Relaxed structures: R-3m Sb2Te3(0001) on Fm-3m SrF2(111)

1 cell of Sb2Te3(0001) on 1 of SrF2(111), with [2-1-10] along [10-1]; the film is strained by −4.7% and −4.7% in the plane and +4.9% along its normal. The learned potential PET-MAD placed the film on the substrate, for up to three pairs of terminations. DFT then relaxed up to 6 Å on each side of the interface, with the rest of the substrate held and the rest of the film rigid, and the same atoms of each slab alone.

The interface (12 F, 6 Sb, 6 Sr and 9 Te atoms), relaxed in r2SCAN+rVV10:
33
Lattice="4.0827 0 0 -2.0414 3.5358 0 0 0 64" pbc="T T F"
F 0.004 0.002 6.689
Sr 2.043 1.178 7.504
F 0.004 2.357 8.343
F 2.043 1.18 9.981
Sr -0.002 2.357 10.82
F 0 0 11.657
F 0 2.357 13.324
Sr 0 0 14.157
F 2.041 1.179 14.991
F 0 0 16.657
Sr 2.041 1.179 17.491
F 0 2.357 18.324
F 2.041 1.179 19.991
Sr 0 2.355 20.824
F 0.001 0.003 21.669
F 0.001 2.37 23.302
Sr 0.001 0.017 24.146
F 2.043 1.193 24.964
Te 0.012 0.086 27.889
Sb 2.058 1.266 29.65
Te 0.02 2.441 31.722
Sb 0.019 0.085 33.775
Te 2.059 1.262 35.558
Te 0.019 2.441 38.733
Sb 0.021 0.085 40.514
Te 2.06 1.262 42.588
Sb 0.019 2.442 44.658
Te 0.018 0.084 46.441
Te 2.06 1.262 49.615
Sb 0.021 2.443 51.396
Te 0.017 0.084 53.463
Sb 2.06 1.264 55.533
Te 0.019 2.439 57.311

The strained slab of R-3m Sb2Te3(0001) alone (6 Sb and 9 Te atoms), relaxed in r2SCAN+rVV10:
15
Lattice="4.0827 0 0 -2.0414 3.5358 0 0 0 43.2" pbc="T T F"
Te 0.025 0.086 6.878
Sb 2.066 1.266 8.657
Te 0.02 2.443 10.723
Sb 0.019 0.085 12.786
Te 2.059 1.262 14.569
Te 0.019 2.441 17.744
Sb 0.021 0.085 19.524
Te 2.06 1.262 21.599
Sb 0.019 2.442 23.669
Te 0.018 0.084 25.451
Te 2.06 1.262 28.626
Sb 0.021 2.443 30.407
Te 0.017 0.084 32.473
Sb 2.06 1.264 34.544
Te 0.019 2.439 36.322
